Relaxed surfaces of PbNi2V2O8 (I41cd)

Miller indices refer to the conventional cell with roughly a = 12.2 Å, c = 8.3 Å. A slab's termination, or an adsorbate's site, needn't be the most stable one. Unless it was free, the lattice is the bulk crystal's, which may come from another functional.

A (110) slab (16 Ni, 64 O, 8 Pb and 16 V atoms), relaxed in r2SCAN+U with the first 58 atoms held:
104
Lattice="8.3719 0 0 4.186 8.6849 0 0 0 32.0023" pbc="T T F"
Ni 4.508 1.396 11.622
O 6.554 7.231 11.581
O 6.554 1.453 11.736
Pb 5.953 4.342 11.659
Pb 10.139 4.342 11.659
Ni 4.508 7.289 11.695
O 10.865 7.317 11.887
O 4.337 3.003 12.907
O 0.4 0.229 13.026
V 7.697 1.584 13.033
O 8.523 3.094 12.998
Ni 2.415 0.036 13.055
O 8.647 8.607 13.112
O 8.942 5.841 13.199
O 4.756 5.883 13.157
V 9.79 7.311 13.242
V 3.511 2.968 14.418
O 2.663 1.498 14.461
O 6.849 1.54 14.503
O 2.368 4.265 14.548
Ni 8.693 4.379 14.605
O 6.679 4.571 14.634
V 5.604 5.926 14.627
O 6.43 7.437 14.662
O 10.616 7.346 14.753
O 4.586 2.975 15.772
O 4.461 5.796 15.923
Pb 3.86 0 16.001
Pb 8.046 0 16.001
Ni 6.6 2.947 15.965
Ni 10.786 5.738 16.037
O 8.647 2.889 16.079
O 8.772 5.71 16.23
O 6.43 1.339 17.249
O 2.244 1.248 17.34
V 1.418 2.759 17.375
O 2.493 4.114 17.369
Ni 4.508 4.306 17.397
O 6.554 4.42 17.455
O 11.035 7.145 17.5
O 6.849 7.186 17.541
V 7.697 5.716 17.585
V 5.604 1.374 18.76
O 4.756 2.844 18.803
O 8.942 2.802 18.845
O 4.461 0.078 18.89
Ni 6.6 8.649 18.948
O 4.337 5.591 19.004
V 3.511 7.101 18.97
O 4.586 8.456 18.976
O 8.523 5.682 19.095
O 6.679 1.367 20.115
Ni 8.693 1.396 20.307
Pb 5.953 4.342 20.344
Pb 10.139 4.342 20.344
O 10.74 7.231 20.266
O 2.368 1.453 20.421
Ni 8.693 7.289 20.38
O 4.661 2.528 7.277
O 4.501 5.681 7.713
Pb 4.9 7.995 7.745
Ni 2.957 2.852 7.752
O 6.799 3.935 8.49
O 2.014 1.422 8.552
V 5.755 2.588 8.635
O 2.166 4.344 8.63
O 6.676 1.194 8.694
O 6.773 7.275 8.827
Ni 8.576 4.252 8.912
V 3.385 5.651 8.941
O 11.038 7.162 8.86
V 1.343 1.389 10.126
O 4.839 2.765 10.106
V 7.668 7.173 10.236
Ni 10.779 8.624 10.23
O 4.493 8.671 10.159
O 8.833 2.834 10.255
O 8.524 5.646 10.265
O 8.773 8.485 10.338
O 4.219 5.616 10.468
O 2.48 1.39 11.409
O 6.702 7.341 20.572
O 8.534 2.957 21.556
O 4.222 3.195 21.569
V 3.515 1.604 21.688
O 0.373 0.011 21.805
Ni 6.705 0.086 21.783
O 4.641 0.209 21.797
O 4.704 5.975 21.845
V 5.646 7.385 21.951
O 9.027 5.799 22.119
O 6.341 4.214 22.858
V 7.594 2.919 23.023
Ni 4.443 4.451 23.044
O 2.771 1.579 23.143
O 6.756 1.484 23.268
O 10.808 7.523 23.312
O 6.659 7.277 23.372
V 10.081 6.041 23.534
Ni 7.578 5.49 23.656
O 2.813 4.795 23.843
Pb 8.526 8.672 24.226
O 8.381 3.624 24.301
O 8.915 6.374 24.786
